Relaxed structures from a DFT study of CH2CHCC adsorbed on Cu(111)

They can include metastable forms and reference structures, such as a clean host or a free molecule. Learned potentials proposed many of the starting structures, and made any amorphous part.

A slab (C4Cu64H3), relaxed in rev-vdW-DF2 with the first 32 atoms held:
71
Lattice="10.2041 0 0 -5.102 8.837 0 0 0 22.5" pbc="T T F"
Cu 1.276 0.736 6
Cu 3.826 0.736 6
Cu 6.378 0.736 6
Cu 8.929 0.736 6
Cu 0 2.946 6
Cu 2.551 2.946 6
Cu 5.102 2.946 6
Cu 7.653 2.946 6
Cu -1.276 5.155 6
Cu 1.275 5.155 6
Cu 3.826 5.155 6
Cu 6.378 5.155 6
Cu -2.551 7.364 6
Cu 0 7.364 6
Cu 2.551 7.364 6
Cu 5.102 7.364 6
Cu 0 0 8.083
Cu 2.551 0 8.083
Cu 5.102 0 8.083
Cu 7.653 0 8.083
Cu -1.276 2.209 8.083
Cu 1.275 2.209 8.083
Cu 3.826 2.209 8.083
Cu 6.378 2.209 8.083
Cu -2.551 4.418 8.083
Cu 0 4.418 8.083
Cu 2.551 4.418 8.083
Cu 5.102 4.418 8.083
Cu -3.827 6.628 8.083
Cu -1.276 6.628 8.083
Cu 1.276 6.628 8.083
Cu 3.826 6.628 8.083
Cu -0.039 1.5 10.149
Cu 2.521 1.498 10.136
Cu 3.792 3.704 10.123
Cu -2.581 5.905 10.146
Cu -0.026 5.903 10.138
Cu 2.522 5.908 10.122
Cu 5.065 5.906 10.129
Cu -3.86 8.118 10.142
Cu -1.31 8.117 10.143
Cu 5.088 1.479 10.174
Cu 7.603 1.488 10.197
Cu -1.303 3.689 10.165
Cu 1.22 3.692 10.174
Cu 6.366 3.691 10.163
Cu 1.244 8.14 10.184
Cu 3.794 8.132 10.153
Cu 1.258 0.745 12.184
Cu 3.745 0.749 12.2
Cu 8.913 0.687 12.201
Cu 2.532 2.977 12.19
Cu 5.033 2.996 12.163
Cu -1.313 5.216 12.188
Cu 1.254 5.199 12.19
Cu 3.783 5.182 12.206
Cu 6.317 5.204 12.2
Cu -2.604 7.383 12.215
Cu -0.069 7.357 12.192
Cu 2.508 7.354 12.177
Cu 5.07 7.364 12.194
Cu 0.038 3.023 12.315
Cu 7.573 3.046 12.255
Cu 6.239 0.711 12.373
C -1.154 2.296 13.599
C 8.005 1.689 14.013
H 5.351 2.303 14.44
C 6.965 0.874 14.522
C 5.631 1.251 14.538
H 4.881 0.573 14.947
H 2.148 8.724 14.903

A slab (C4Cu64H3), relaxed in rev-vdW-DF2 with the first 32 atoms held:
71
Lattice="10.2041 0 0 -5.102 8.837 0 0 0 22.5" pbc="T T F"
Cu 1.276 0.736 6
Cu 3.826 0.736 6
Cu 6.378 0.736 6
Cu 8.929 0.736 6
Cu 0 2.946 6
Cu 2.551 2.946 6
Cu 5.102 2.946 6
Cu 7.653 2.946 6
Cu -1.276 5.155 6
Cu 1.275 5.155 6
Cu 3.826 5.155 6
Cu 6.378 5.155 6
Cu -2.551 7.364 6
Cu 0 7.364 6
Cu 2.551 7.364 6
Cu 5.102 7.364 6
Cu 0 0 8.083
Cu 2.551 0 8.083
Cu 5.102 0 8.083
Cu 7.653 0 8.083
Cu -1.276 2.209 8.083
Cu 1.275 2.209 8.083
Cu 3.826 2.209 8.083
Cu 6.378 2.209 8.083
Cu -2.551 4.418 8.083
Cu 0 4.418 8.083
Cu 2.551 4.418 8.083
Cu 5.102 4.418 8.083
Cu -3.827 6.628 8.083
Cu -1.276 6.628 8.083
Cu 1.276 6.628 8.083
Cu 3.826 6.628 8.083
Cu 7.626 1.496 10.136
Cu -1.308 3.698 10.139
Cu 1.244 3.694 10.144
Cu 3.799 3.697 10.148
Cu 6.354 3.698 10.133
Cu -0.034 5.905 10.144
Cu -3.857 8.117 10.145
Cu 1.244 8.12 10.144
Cu 3.797 8.118 10.147
Cu -0.009 1.476 10.175
Cu 2.523 1.479 10.166
Cu 5.054 1.484 10.17
Cu -2.586 5.931 10.176
Cu 2.519 5.906 10.152
Cu 5.075 5.907 10.152
Cu -1.314 8.124 10.163
Cu 6.37 0.762 12.195
Cu 8.877 0.757 12.208
Cu -0.045 2.971 12.206
Cu 2.509 2.999 12.184
Cu 5.083 2.994 12.195
Cu 7.619 2.97 12.209
Cu -1.313 5.168 12.204
Cu 1.231 5.172 12.218
Cu 3.781 5.171 12.22
Cu 6.331 5.163 12.204
Cu -0.013 7.364 12.182
Cu 2.505 7.382 12.218
Cu 5.016 7.358 12.193
Cu 1.195 0.751 12.282
Cu 3.865 0.806 12.276
Cu -2.622 7.348 12.276
C -2.607 8.828 13.591
C 3.207 0.45 14.528
H 5.502 1.881 14.924
C 3.815 0.856 15.729
C 4.959 1.566 15.818
H 3.292 0.555 16.644
H 5.37 1.841 16.789

A slab (C4Cu64H3), relaxed in rev-vdW-DF2 with the first 32 atoms held:
71
Lattice="10.2041 0 0 -5.102 8.837 0 0 0 22.5" pbc="T T F"
Cu 1.276 0.736 6
Cu 3.826 0.736 6
Cu 6.378 0.736 6
Cu 8.929 0.736 6
Cu 0 2.946 6
Cu 2.551 2.946 6
Cu 5.102 2.946 6
Cu 7.653 2.946 6
Cu -1.276 5.155 6
Cu 1.275 5.155 6
Cu 3.826 5.155 6
Cu 6.378 5.155 6
Cu -2.551 7.364 6
Cu 0 7.364 6
Cu 2.551 7.364 6
Cu 5.102 7.364 6
Cu 0 0 8.083
Cu 2.551 0 8.083
Cu 5.102 0 8.083
Cu 7.653 0 8.083
Cu -1.276 2.209 8.083
Cu 1.275 2.209 8.083
Cu 3.826 2.209 8.083
Cu 6.378 2.209 8.083
Cu -2.551 4.418 8.083
Cu 0 4.418 8.083
Cu 2.551 4.418 8.083
Cu 5.102 4.418 8.083
Cu -3.827 6.628 8.083
Cu -1.276 6.628 8.083
Cu 1.276 6.628 8.083
Cu 3.826 6.628 8.083
Cu -0.03 1.492 10.129
Cu 1.244 3.701 10.132
Cu -2.578 5.906 10.129
Cu -0.033 5.909 10.132
Cu 2.514 5.906 10.127
Cu 5.069 5.906 10.139
Cu -3.861 8.116 10.146
Cu 3.793 8.114 10.138
Cu 2.534 1.479 10.171
Cu 5.065 1.49 10.164
Cu 7.614 1.512 10.189
Cu -1.327 3.69 10.171
Cu 3.806 3.688 10.159
Cu 6.353 3.678 10.195
Cu -1.309 8.139 10.172
Cu 1.241 8.129 10.151
Cu 1.211 0.745 12.202
Cu 6.356 0.692 12.209
Cu 8.916 0.739 12.176
Cu -0.006 2.959 12.184
Cu 2.47 2.988 12.198
Cu -1.302 5.201 12.188
Cu 1.234 5.181 12.2
Cu 3.77 5.198 12.194
Cu 6.329 5.206 12.164
Cu -0.047 7.348 12.191
Cu -2.618 7.373 12.19
Cu 2.524 7.365 12.193
Cu 5.054 7.38 12.215
Cu 3.717 0.716 12.323
Cu 5.003 3.021 12.251
Cu 7.696 3.02 12.381
C 4.905 1.406 13.637
C 5.99 1.953 14.028
C 7.222 2.447 14.519
C 7.55 3.796 14.538
H 6.769 4.556 14.461
H 7.946 1.709 14.882
H -1.69 4.113 14.936

A slab (C4Cu64H3), relaxed in rev-vdW-DF2 with the first 32 atoms held:
71
Lattice="10.2041 0 0 -5.102 8.837 0 0 0 22.5" pbc="T T F"
Cu 1.276 0.736 6
Cu 3.826 0.736 6
Cu 6.378 0.736 6
Cu 8.929 0.736 6
Cu 0 2.946 6
Cu 2.551 2.946 6
Cu 5.102 2.946 6
Cu 7.653 2.946 6
Cu -1.276 5.155 6
Cu 1.275 5.155 6
Cu 3.826 5.155 6
Cu 6.378 5.155 6
Cu -2.551 7.364 6
Cu 0 7.364 6
Cu 2.551 7.364 6
Cu 5.102 7.364 6
Cu 0 0 8.083
Cu 2.551 0 8.083
Cu 5.102 0 8.083
Cu 7.653 0 8.083
Cu -1.276 2.209 8.083
Cu 1.275 2.209 8.083
Cu 3.826 2.209 8.083
Cu 6.378 2.209 8.083
Cu -2.551 4.418 8.083
Cu 0 4.418 8.083
Cu 2.551 4.418 8.083
Cu 5.102 4.418 8.083
Cu -3.827 6.628 8.083
Cu -1.276 6.628 8.083
Cu 1.276 6.628 8.083
Cu 3.826 6.628 8.083
Cu 2.516 1.498 10.134
Cu -1.304 3.697 10.148
Cu 1.244 3.7 10.135
Cu 3.787 3.7 10.134
Cu 6.346 3.696 10.145
Cu -0.028 5.908 10.148
Cu 5.068 5.906 10.147
Cu -3.856 8.123 10.147
Cu -1.303 8.121 10.145
Cu 3.798 8.117 10.14
Cu -0.054 1.481 10.176
Cu 5.088 1.481 10.173
Cu 7.621 1.478 10.169
Cu -2.582 5.909 10.152
Cu 2.517 5.934 10.176
Cu 1.255 8.126 10.169
Cu 1.248 0.76 12.203
Cu 3.751 0.764 12.198
Cu -0.033 2.975 12.203
Cu 2.504 2.973 12.21
Cu 5.04 2.997 12.198
Cu 7.621 2.999 12.183
Cu -1.31 5.175 12.218
Cu 1.234 5.169 12.203
Cu 3.792 5.168 12.203
Cu 6.345 5.171 12.218
Cu -2.581 7.384 12.218
Cu -0.063 7.365 12.183
Cu 5.111 7.359 12.192
Cu 6.254 0.808 12.293
Cu 8.934 0.753 12.276
Cu 2.539 7.353 12.277
C 7.651 0.007 13.59
C 6.888 0.438 14.504
H 4.537 1.775 14.914
C 6.255 0.795 15.709
C 5.085 1.461 15.805
H 6.781 0.492 16.621
H 4.659 1.701 16.778

A slab (C4Cu64H3), relaxed in rev-vdW-DF2 with the first 32 atoms held:
71
Lattice="10.2041 0 0 -5.102 8.837 0 0 0 22.5" pbc="T T F"
Cu 1.276 0.736 6
Cu 3.826 0.736 6
Cu 6.378 0.736 6
Cu 8.929 0.736 6
Cu 0 2.946 6
Cu 2.551 2.946 6
Cu 5.102 2.946 6
Cu 7.653 2.946 6
Cu -1.276 5.155 6
Cu 1.275 5.155 6
Cu 3.826 5.155 6
Cu 6.378 5.155 6
Cu -2.551 7.364 6
Cu 0 7.364 6
Cu 2.551 7.364 6
Cu 5.102 7.364 6
Cu 0 0 8.083
Cu 2.551 0 8.083
Cu 5.102 0 8.083
Cu 7.653 0 8.083
Cu -1.276 2.209 8.083
Cu 1.275 2.209 8.083
Cu 3.826 2.209 8.083
Cu 6.378 2.209 8.083
Cu -2.551 4.418 8.083
Cu 0 4.418 8.083
Cu 2.551 4.418 8.083
Cu 5.102 4.418 8.083
Cu -3.827 6.628 8.083
Cu -1.276 6.628 8.083
Cu 1.276 6.628 8.083
Cu 3.826 6.628 8.083
Cu -0.027 1.489 10.148
Cu 5.069 1.491 10.144
Cu -1.302 3.703 10.144
Cu 6.348 3.704 10.144
Cu -2.581 5.911 10.139
Cu 2.522 5.91 10.145
Cu -3.852 8.113 10.133
Cu -1.309 8.113 10.136
Cu 1.246 8.118 10.147
Cu 2.518 1.509 10.171
Cu 7.624 1.494 10.152
Cu 1.256 3.703 10.166
Cu 3.787 3.703 10.163
Cu -0.007 5.898 10.175
Cu 5.05 5.902 10.176
Cu 3.799 8.116 10.152
Cu 1.224 0.729 12.195
Cu 3.801 0.73 12.195
Cu 6.339 0.767 12.218
Cu 8.892 0.768 12.22
Cu -0.068 2.955 12.184
Cu 5.096 2.957 12.182
Cu 7.616 2.976 12.218
Cu -1.32 5.181 12.206
Cu 6.347 5.181 12.204
Cu -2.589 7.381 12.209
Cu -0.044 7.398 12.208
Cu 2.514 7.441 12.193
Cu 5.072 7.401 12.204
Cu 2.51 2.877 12.277
Cu 1.223 5.218 12.282
Cu 3.805 5.225 12.276
C 2.53 4.471 13.59
C 2.496 3.623 14.527
H 2.418 0.919 14.922
C 2.461 2.893 15.727
C 2.424 1.546 15.817
H 2.465 3.496 16.643
H 2.4 1.053 16.788
